Relaxed structures: Ti3Zr on amorphous HfO2

The learned potential PET-MAD made the oxide and the electrode by melting and quenching. DFT then relaxed the atoms toward forces of 0.1 eV/Å.

A periodic stack of oxide and electrode (Hf42O84Ti48Zr16), relaxed in r2SCAN:
190
Lattice="10.5 0 0 0 10.5 0 0 0 25.0504" pbc="T T T"
O 9.794 10.03 -0.002
Hf 2.878 1.41 0.196
O 8.556 3.188 0.472
Hf 5.507 10.029 0.537
Hf 6.608 2.608 0.557
O 4.316 5.801 0.582
O 1.929 5.309 0.713
O 1.289 7.915 0.801
O 4.321 8.301 0.814
Hf 6.099 6.695 0.853
O 7.075 8.631 0.908
O 9.957 5.174 1.21
O 4.837 1.379 1.298
Hf 0.13 3.216 1.645
O 2.465 10.441 1.739
Hf 0.277 9.589 1.786
O 2.227 2.536 1.863
Hf 3.425 4.279 1.924
O 7.563 5.913 1.922
O 5.582 3.814 2.027
O 0.03 1.217 2.244
Hf 0.682 6.369 2.235
O 9.723 7.803 2.292
O 7.256 1.983 2.558
O 5.746 9.915 2.605
O 8.774 10.021 2.674
Hf 7.823 8.313 2.818
O 1.22 4.46 3.003
O 2.46 7.142 3.04
O 5.715 7.424 2.967
Hf 3.981 8.69 2.992
O 9.197 3.454 3.315
Hf 7.225 4.253 3.267
Hf 5.502 1.3 3.513
Hf 2.115 1.026 3.551
Hf 8.943 1.271 3.73
O 3.872 5.001 3.704
O 1.152 9.598 3.705
O 3.697 2.353 3.867
O 3.881 10.42 4.13
O 0.586 2.033 4.565
O 6.111 3.199 4.646
O 7.22 5.716 4.616
O 10.491 6.178 4.554
O 7.082 0.68 4.835
O 7.768 8.132 4.814
Hf 0.178 4.046 4.933
Hf 2.727 6.293 4.897
O 4.026 7.945 4.859
O 9.616 10.415 5.181
Hf 5.863 7.158 5.298
Hf 4.191 3.619 5.446
O 2.141 4.417 5.654
Hf 0.743 9.135 5.722
O 4.575 5.623 5.943
O 2.079 0.177 6.015
O 8.889 4.377 5.956
Hf 8.814 6.415 5.956
O 4.823 1.658 6.293
O 1.901 7.54 6.288
O 5.872 9.047 6.341
Hf 7.928 9.781 6.317
Ti 10.318 1.384 6.452
Zr 7.078 2.286 6.474
Hf 4.11 10.277 6.518
O 9.557 8.276 6.638
O 6.878 6.74 7.124
Ti 9.436 3.787 7.709
Zr 1.788 3.863 7.743
Ti 5.044 5.411 7.908
Ti 1.593 0.542 8.057
Ti 5.71 8.236 8.243
Zr 2.614 7.464 8.333
Zr 4.255 2.461 8.382
Ti 8.708 0.914 8.53
Zr 10.055 8.856 8.649
Ti 7.693 6.244 8.951
Ti 6.214 0.451 9.33
Zr 7 3.214 9.316
Zr 0.05 5.856 9.407
Zr 3.54 9.96 9.723
Zr 0.231 2.347 10.045
Zr 3.154 4.741 10.289
Ti 7.691 8.685 10.265
Ti 5.815 5.25 10.614
Ti 4.642 7.603 10.713
Ti 8.296 0.754 11.069
Ti 2.606 1.875 11.297
Zr 8.539 4.287 11.392
Zr 0.641 9.895 11.376
Ti 2.034 7.283 11.584
Zr 5.284 2.473 11.829
Ti 0.939 4.663 11.927
Ti 9.702 7.01 11.889
Ti 5.838 9.966 11.914
Ti 6.775 7.088 12.352
Ti 0.255 1.755 12.904
Ti 4.066 5.806 12.944
Ti 8.57 9.1 12.958
Ti 7.732 1.639 13.231
Ti 3.944 8.591 13.169
Ti 2.727 3.277 13.783
Ti 9.588 4.062 13.848
Zr 2.575 0.396 13.939
Ti 6.609 4.615 13.887
Ti 0.767 8.302 14.01
Ti 8.686 6.691 14.517
Ti 1.121 5.527 14.625
Ti 6.696 9.904 14.67
Ti 5.159 1.762 14.832
Ti 5.734 7.157 14.835
Ti 9.581 10.433 14.998
Ti 3 7.19 15.348
Zr 7.895 2.535 15.612
Ti 0.609 2.388 15.689
Ti 4.387 4.626 15.667
Ti 3.157 1.896 16.337
Ti 9.752 4.795 16.419
Zr 4.302 9.577 16.461
Ti 8.117 8.314 16.573
Ti 1.312 10.086 16.603
Ti 7.014 5.406 16.696
Ti 0.627 7.078 17.138
Ti 1.949 4.489 17.199
Ti 6.712 0.525 17.258
Ti 5.537 3.034 17.533
O 2.86 0.374 17.83
Ti 9.308 0.107 17.853
Ti 3.724 6.354 17.881
Ti 8.434 2.875 18.143
O 7.253 7.363 18.091
Hf 1.209 1.824 18.506
O 7.04 4.291 18.495
O 5.479 9.77 18.453
Hf 8.454 6.016 19.084
O 10.464 7.224 19.07
O 9.804 1.783 19.188
O 1.933 3.766 19.199
O 4.542 2.675 19.447
Hf 4.232 0.544 19.458
Hf 7.128 9.006 19.518
Hf 1.296 5.738 19.844
O 9.19 9.795 19.799
O 3.413 6.265 19.852
O 2.315 1.241 20.244
O 9.825 4.957 20.205
Hf 6.184 3.737 20.301
O 8.372 7.566 20.505
O 6.904 5.573 20.561
O 3.482 9.324 20.709
Hf 8.705 1.024 20.811
O 6.827 0.142 20.906
Hf 2.953 3.026 20.937
O 5.812 7.976 20.88
O 7.835 2.894 21.05
Hf 10.283 8.404 21.018
O 1.353 7.233 21.278
Hf 3.917 7.472 21.444
O 4.479 1.048 21.561
O 4.623 4.027 21.682
O 1.415 4.281 21.656
Hf 9.569 4.028 21.882
O 0.678 10.081 21.96
O 10.088 2.124 22.059
Hf 7.187 6.884 22.144
Hf 2.819 10.406 22.356
O 8.072 5.069 22.739
O 9.105 8.101 22.705
O 8.516 0.302 22.834
Hf 6.103 0.714 22.796
O 2.419 2.211 22.826
O 5.327 6.44 22.902
O 3.142 8.395 23.161
O 2.975 5.635 23.363
O 6.29 9.261 23.468
Hf 0.012 0.798 23.56
O 5.97 2.635 23.605
Hf 4.881 4.552 23.636
Hf 1.731 4.064 23.717
O 10.315 4.701 23.685
O 4.299 0.341 24.031
O 1.777 0.067 24.197
Hf 8.188 9.119 24.177
O 7.637 6.978 24.374
O 0.772 2.426 24.829
O 3.551 3.403 24.836
Hf 8.575 5.136 24.794
Hf 2.87 7.162 24.821
O 7.021 0.67 24.931
O 6.497 4.744 24.89

A periodic stack of oxide and electrode (Hf42O84Ti48Zr16), relaxed in r2SCAN:
190
Lattice="10.5 0 0 0 10.5 0 0 0 25.3144" pbc="T T T"
O 9.63 0.463 0.02
O 7.342 9.408 0.006
O 3.029 3.955 0.064
O 6.079 4.116 0.05
O 4.471 9.185 0.343
Hf 0.933 4.035 0.436
O 9.673 8.129 0.392
Hf 4.546 5.315 0.536
O 8.473 5.739 0.589
O 3.142 6.83 0.722
Hf 7.984 3.829 0.921
Hf 7.716 7.553 1.011
O 5.527 1.178 1.089
Hf 1.024 7.352 1.137
Hf 3.746 2.373 1.343
O 5.764 6.837 1.293
O 9.861 3.006 1.437
O 0.791 0.238 1.972
Hf 9.372 1.034 1.965
O 1.865 2.782 2.053
O 0.902 5.478 2.123
Hf 4.281 8.08 2.137
O 7.652 2.247 2.316
O 4.496 4.148 2.266
O 2.409 8.686 2.253
O 8.029 10.283 2.799
Hf 6.155 0.916 3.046
O 7.696 4.734 2.979
O 7.787 7.641 3.016
O 0.269 7.877 3.008
O 5.207 9.566 3.05
O 4.165 1.707 3.214
Hf 1.38 9.673 3.665
O 9.793 1.789 3.909
Hf 1.179 2.939 3.906
O 4.2 7.327 4.004
Hf 0.255 6.188 4.081
Hf 8.322 3.232 4.255
Hf 4.482 3.51 4.308
O 10.19 4.24 4.292
O 6.294 2.533 4.436
Hf 7.22 6.146 4.445
O 2.577 4.288 4.543
Hf 8.201 9.131 4.518
O 10.166 9.658 4.68
O 1.489 1.145 4.796
O 5.437 5.25 4.913
O 6.535 10.482 4.919
O 2.91 9.553 5.008
O 9.112 6.777 5.116
Hf 4.929 9.004 5.128
O 6.738 7.985 5.377
O 1.525 6.654 5.503
Hf 3.506 6.107 5.62
O 7.861 4.535 5.803
O 3.926 2.205 5.883
Hf 9.978 0.862 5.976
O 8.217 1.963 5.967
Hf 6.009 1.55 6.421
Hf 2.767 0.582 6.489
O 4.619 7.544 6.627
O 8.61 9.878 6.565
O 4.724 10.37 6.687
Ti 6.013 4.829 6.954
Ti 8.717 5.969 7.08
O 0.906 10.402 7.236
Ti 6.623 7.594 7.521
Zr 3.514 3.519 7.628
Zr 1.067 6.64 7.671
Zr 8.482 3.14 7.764
Ti 9.981 8.942 7.755
Zr 3.852 7.04 8.627
Zr 7.934 0.087 8.691
Ti 4.767 10.338 8.722
Zr 0.415 1.478 8.908
Ti 1.977 9.504 8.924
Ti 5.942 2.55 9.175
Ti 0.404 4.477 9.251
Ti 8.894 7.092 9.466
Zr 6.276 5.654 9.751
Ti 3.221 1.792 9.991
Ti 6.358 8.618 10.123
Ti 3.133 4.593 10.383
Ti 10.183 9.525 10.409
Ti 8.316 3.796 10.617
Ti 1.467 7.204 10.556
Ti 3.721 8.787 11.069
Ti 8.559 1.149 11.308
Zr 5.593 0.733 11.531
Ti 9.901 5.813 11.646
Zr 0.45 2.941 11.765
Ti 4.383 6.191 12.04
Ti 8.368 8.822 11.967
Zr 1.837 0.179 12.122
Ti 5.726 3.664 12.241
Ti 3.255 3.096 12.649
Ti 7.271 5.97 12.62
Ti 1.789 5.534 12.82
Ti 5.803 8.566 12.838
Ti 0.293 7.982 13.108
Ti 8.2 3.075 13.258
Ti 9.9 0.228 13.528
Ti 7.439 0.159 13.923
Ti 2.975 8.235 13.995
Zr 4.156 0.522 14.237
Zr 9.89 5.145 14.495
Ti 5.418 6.942 14.483
Ti 8.239 7.785 14.513
Zr 1.455 2.843 14.813
Ti 4.679 4.299 14.925
Ti 1.55 10.376 15.062
Ti 6.283 2.1 15.263
Ti 7.27 5.225 15.54
Ti 2.377 5.649 15.536
Ti 8.974 2.38 15.757
Zr 0.557 7.702 15.966
Ti 5.88 9.389 15.959
Ti 9.257 10.014 16.018
Ti 3.235 8.857 16.791
Ti 4.833 6.462 16.936
Ti 4.652 0.994 17.335
Ti 0.54 1.48 17.328
Ti 7.871 7.93 17.374
Ti 6.725 3.529 17.477
Zr 3.169 3.744 17.504
Zr 10.48 4.365 17.631
Ti 7.399 0.692 17.69
O 1.618 8.241 17.859
Ti 5.39 8.961 18.489
O 4.066 5.391 18.66
Hf 0.021 9.171 18.694
Hf 2.291 6.555 18.843
O 4.086 2.36 18.87
O 1.432 3.032 18.903
O 8.995 7.677 18.925
O 0.722 0.525 18.978
O 7.803 1.225 19.51
O 6.591 3.991 19.456
Hf 5.796 6.041 19.517
O 9.654 4.282 19.6
Hf 2.54 1.157 19.682
Hf 5.786 1.858 19.995
O 0.841 7.543 20.25
O 5.296 8.099 20.376
O 2.23 5.245 20.545
O 2.486 9.726 20.546
O 7.524 6.214 20.729
O 9.937 9.488 20.77
Hf 0.785 3.755 20.878
Hf 9.353 7.296 20.868
Hf 8.143 4.177 21.007
O 6.179 0.096 21.138
Hf 8.134 10.47 21.064
O 4.029 1.335 21.258
O 1.653 1.942 21.396
O 5.018 5.794 21.414
Hf 4.417 9.711 21.416
O 6.884 2.669 21.655
O 9.579 2.79 21.845
O 7.843 8.508 21.832
O 9.781 5.435 21.869
Hf 1.281 8.94 21.98
Hf 3.24 5.409 22.293
Hf 6.382 7.016 22.466
O 2.507 7.326 22.57
O 1.843 3.999 22.746
O 4.307 3.685 22.891
O 7.375 4.932 22.943
O 10.141 7.745 22.898
O 8.322 0.408 22.996
Hf 2.975 2.155 23.029
O 2.972 9.857 23.038
O 5.301 8.748 23.14
O 0.314 10.233 23.332
Hf 6.218 3.199 23.461
O 5.149 1.433 23.626
Hf 9.545 1.992 23.694
Hf 9.415 5.915 23.879
O 4.613 6.291 23.925
O 7.781 7.281 24.032
Hf 8.997 9.18 23.953
Hf 3.517 8.089 24.211
O 1 2.14 24.38
O 9.673 3.96 24.475
O 7.746 2.385 24.652
Hf 5.704 10.467 24.833
O 0.709 5.922 24.908
O 1.712 8.716 25.019
Hf 1.27 0.172 25.188
O 3.062 1.129 25.178

A periodic stack of oxide and electrode (Hf42O84Ti48Zr16), relaxed in r2SCAN:
190
Lattice="10.5 0 0 0 10.5 0 0 0 25.0794" pbc="T T T"
Hf 8.543 9.156 0.038
Hf 5.494 6.767 0.214
O 1.678 0.143 0.657
O 6.789 8.468 0.741
O 1.341 5.304 0.779
O 9.742 7.666 0.846
O 1.944 7.808 0.807
O 4.263 0.218 1.026
O 6.845 0.711 1.07
O 3.979 5.448 1.201
O 6.856 5.548 1.177
O 5.192 2.845 1.383
O 10.188 2.038 1.531
O 9.205 4.558 1.513
O 4.368 8.065 1.509
O 9.174 9.899 1.786
O 2.45 2.611 1.889
Hf 0.675 3.824 2.052
Hf 5.683 9.744 2.119
Hf 2.785 6.749 2.338
Hf 8.347 1.187 2.485
Hf 2.422 0.571 2.604
Hf 4.173 3.678 2.789
Hf 10.043 8.24 2.823
Hf 7.713 5.044 3.018
O 2.44 4.832 3.192
O 1.024 9.703 3.201
O 7.902 3.015 3.253
O 8.654 6.817 3.338
O 0.988 6.903 3.316
O 5.625 4.951 3.532
O 4.056 10.05 3.482
O 7 10.436 3.528
O 10.474 4.13 3.841
O 1.629 1.513 4.187
O 3.594 7.213 4.178
O 9.344 1.1 4.313
O 4.228 2.638 4.546
O 9.279 9.001 4.668
Hf 1.254 5.457 4.912
O 6.404 7.317 4.859
Hf 9.101 3.048 5.146
Hf 0.405 10.408 5.143
O 8.27 4.943 5.16
Hf 4.958 5.98 5.222
Hf 4.031 8.976 5.366
Hf 8.347 7.136 5.47
O 2.206 9.595 5.624
Hf 7.679 10.367 5.601
O 7.322 1.964 5.798
Hf 2.477 2.524 5.794
O 2.979 4.711 5.793
O 10.37 6.634 5.81
O 5.697 9.982 6.068
O 0.58 3.752 6.167
Hf 5.481 2.585 6.399
O 5.725 4.548 6.368
O 1.11 1.172 6.621
O 4.589 7.401 6.691
O 8.011 8.657 6.898
O 3.793 1.431 6.983
Zr 9.477 5.022 7.311
Ti 0.71 7.465 7.462
Ti 6.107 8.438 7.577
Ti 2.264 4.888 7.717
Zr 2.153 10.104 7.804
Zr 7.964 1.931 8.026
Zr 0.342 2.444 8.075
Ti 5.123 0.24 8.228
Ti 3.411 7.503 8.298
Zr 5.864 5.184 8.398
Zr 9.348 9.755 8.413
Ti 8.235 7.049 8.62
Zr 3.441 2.532 9.048
Ti 0.316 6.008 9.68
Ti 6.154 2.623 9.785
Ti 8.271 4.514 10.098
Ti 3.303 5.429 10.123
Ti 6.086 7.484 10.169
Ti 7.09 10.189 10.16
Ti 1.534 8.223 10.402
Ti 4.027 9.375 10.385
Ti 9.216 1.672 10.571
Ti 0.916 3.667 10.589
Zr 1.604 0.793 10.666
Zr 8.886 7.801 11.131
Ti 5.773 4.748 11.61
Zr 4.978 1.073 11.833
Ti 1.606 5.72 12.177
Ti 4.079 7.088 12.172
Zr 3.214 3.315 12.394
Ti 7.398 2.68 12.508
Ti 6.349 8.905 12.452
Ti 9.496 4.508 12.596
Zr 9.353 10.264 12.66
Ti 0.536 2.081 12.928
Zr 2.468 9.46 13.012
Ti 7.404 6.34 13.211
Ti 0.173 7.684 13.214
Ti 4.827 10.231 14.45
Ti 4.607 4.99 14.519
Ti 1.219 4.059 14.613
Ti 8.129 8.566 14.605
Ti 5.337 2.53 14.683
Ti 2.486 6.802 14.681
Ti 5.375 7.485 14.674
Ti 7.211 0.64 14.753
Ti 2.775 1.545 14.773
Ti 9.7 5.8 14.825
Ti 9.295 2.381 14.897
Ti 7.399 4.181 14.973
Ti 0.437 10.419 14.985
Ti 10.486 8.016 16.015
Zr 3.085 9.159 16.352
Zr 7.624 6.417 16.473
Ti 0.88 2.09 16.613
Ti 3.156 3.689 16.761
Ti 6.251 9.117 16.827
Ti 8.866 10.414 16.751
Ti 4.715 1.018 16.941
Ti 4.388 6.475 16.903
Ti 7.413 2.056 17.222
Ti 9.472 4.221 17.313
Zr 1.395 5.831 17.278
Ti 5.736 4.002 17.359
O 0.152 7.646 17.938
O 0.723 1.222 18.326
O 2.627 9.038 18.471
Hf 0.722 9.563 18.612
O 8.47 5.662 18.682
O 3.976 0.795 18.823
O 3.924 3.32 18.784
O 6.492 8.593 18.863
O 9.144 10.121 18.897
O 9.839 3.491 19.146
Hf 4.499 9.265 19.182
O 7.652 2.03 19.309
O 6.165 4.293 19.282
Hf 6.552 6.546 19.284
O 4.537 6.972 19.295
Hf 2.378 1.999 19.355
Hf 3.507 5.226 19.543
O 1.63 5.875 19.523
Hf 10.228 6.598 19.646
Hf 9.655 1.536 19.746
Hf 5.532 2.077 19.771
Hf 8.069 4.019 20.09
Hf 7.708 9.522 20.312
O 1.158 0.432 20.41
O 8.454 7.623 20.388
O 0.559 8.342 20.484
O 5.867 10.475 20.576
O 3.876 1.835 21.046
O 1.561 3.137 21.335
O 4.234 4.672 21.342
O 9.675 5.474 21.314
O 6.965 5.586 21.267
O 3.545 9.282 21.289
O 8.653 0.442 21.393
O 9.286 2.867 21.492
O 6.627 2.869 21.571
Hf 1.617 9.457 21.743
O 6.925 8.556 22.147
Hf 8.277 6.879 22.357
Hf 0.186 4.094 22.539
Hf 5.237 9.713 22.492
Hf 2.769 1.992 22.624
Hf 5.687 4.512 22.574
Hf 8.075 1.798 22.852
O 1.252 0.635 23.011
O 1.627 5.564 23.298
O 6.439 0.619 23.404
O 9.436 8.157 23.487
O 1.726 8.489 23.54
O 3.854 0.404 23.619
O 4.16 3.081 23.762
O 9.564 5.608 23.807
O 6.993 6.054 23.781
O 4.493 5.675 23.865
O 9.488 3.009 23.954
O 4.71 8.404 23.989
O 1.546 3.026 24.106
O 6.869 3.193 24.167
O 9.12 0.451 24.254
Hf 0.571 7.023 24.477
Hf 2.903 4.65 24.583
Hf 0.351 1.363 24.763
Hf 5.343 1.643 24.909
Hf 8.175 4.627 24.91
Hf 3.114 9.239 24.982
